Relaxed crystal structures

V2O5 (Fdd2), relaxed in PBEsol:
{"group": "Fdd2", "cell": {"a": 20.049, "b": 10.024, "c": 5.84}, "sites": [["V", "16b", 0.0813, 0.0406, -0.153], ["O", "8a", 0, 0, -0.0581], ["O", "16b", 0.1219, 0.1441, 0.0489], ["O", "16b", 0.0754, 0.1189, -0.3865]]}

V2O5 (Pmmn), relaxed in PBEsol:
{"group": "Pmmn", "origin": 2, "cell": {"a": 11.511, "b": 3.538, "c": 4.369}, "sites": [["V", "4f", 0.1014, 0.25, 0.8875], ["O", "4f", 0.1037, 0.25, 0.5264], ["O", "4f", -0.0685, 0.25, 0.0062], ["O", "2a", 0.25, 0.25, -0.0065]]}

KV2O5 (Cc), relaxed in r2SCAN:
{"group": "Cc", "cell": {"a": 7.647, "b": 7.468, "c": 8.839, "beta": 90.59}, "sites": [["V", "4a", 0, 0.0149, 0.25], ["V", "4a", 0.2912, -0.2027, 0.0035], ["K", "4a", 0.2494, 0.2791, 0.006], ["O", "4a", 0.4306, -0.0427, 0.0175], ["O", "4a", 0.0899, -0.1153, 0.113], ["O", "4a", 0.33, -0.3625, 0.175], ["O", "4a", 0.1548, -0.1596, -0.18], ["O", "4a", 0.4171, -0.3827, -0.1111]]}

TlV2O5 (Cc), relaxed in r2SCAN:
{"group": "Cc", "cell": {"a": 7.718, "b": 7.595, "c": 8.915, "beta": 90.89}, "sites": [["V", "4a", 0, 0.0128, 0.25], ["V", "4a", 0.2917, -0.2052, 0.0032], ["Tl", "4a", 0.2549, 0.2726, 0.0035], ["O", "4a", 0.4339, -0.0506, 0.0168], ["O", "4a", 0.1003, -0.1143, 0.1195], ["O", "4a", 0.3356, -0.3667, 0.1677], ["O", "4a", 0.148, -0.1557, -0.172], ["O", "4a", 0.409, -0.3801, -0.1185]]}

V2O5 (I41), no spin, relaxed in r2SCAN:
{"group": "I4_1", "cell": {"a": 10.696, "c": 5.714}, "sites": [["V", "8b", -0.1286, 0.093, 0.084], ["O", "8b", -0.1813, 0.0431, 0.3236], ["O", "8b", -0.0843, 0.2502, 0.1213], ["O", "4a", 0, 0, -0.0029]]}

OsVO4 (I41md), relaxed in r2SCAN:
{"group": "I4_1md", "cell": {"a": 6.616, "c": 5.593}, "sites": [["V", "4a", 0, 0, 0], ["Os", "4a", 0, 0, 0.5453], ["O", "8b", 0, 0.2814, 0.0349], ["O", "8b", 0, 0.2996, 0.5365]]}

TlV2O5 (Pmmn), relaxed in r2SCAN:
{"group": "Pmmn", "origin": 2, "cell": {"a": 11.112, "b": 3.651, "c": 5.977}, "sites": [["V", "4f", 0.4032, 0.25, 0.4042], ["Tl", "2b", 0.25, 0.75, 0.8938], ["O", "2a", 0.25, 0.25, 0.5048], ["O", "4f", 0.571, 0.25, 0.5028], ["O", "4f", 0.3958, 0.25, 0.1353]]}

TlV2O5 (P4/n), relaxed in r2SCAN:
{"group": "P4/n", "origin": 2, "cell": {"a": 6.249, "c": 7.143}, "sites": [["Tl", "2a", 0.25, 0.75, 0], ["V", "2b", 0.25, 0.75, 0.5], ["V", "2c", 0.25, 0.25, 0.7151], ["O", "2c", 0.25, 0.25, 0.9424], ["O", "8g", 0.5407, 0.3117, 0.6451]]}
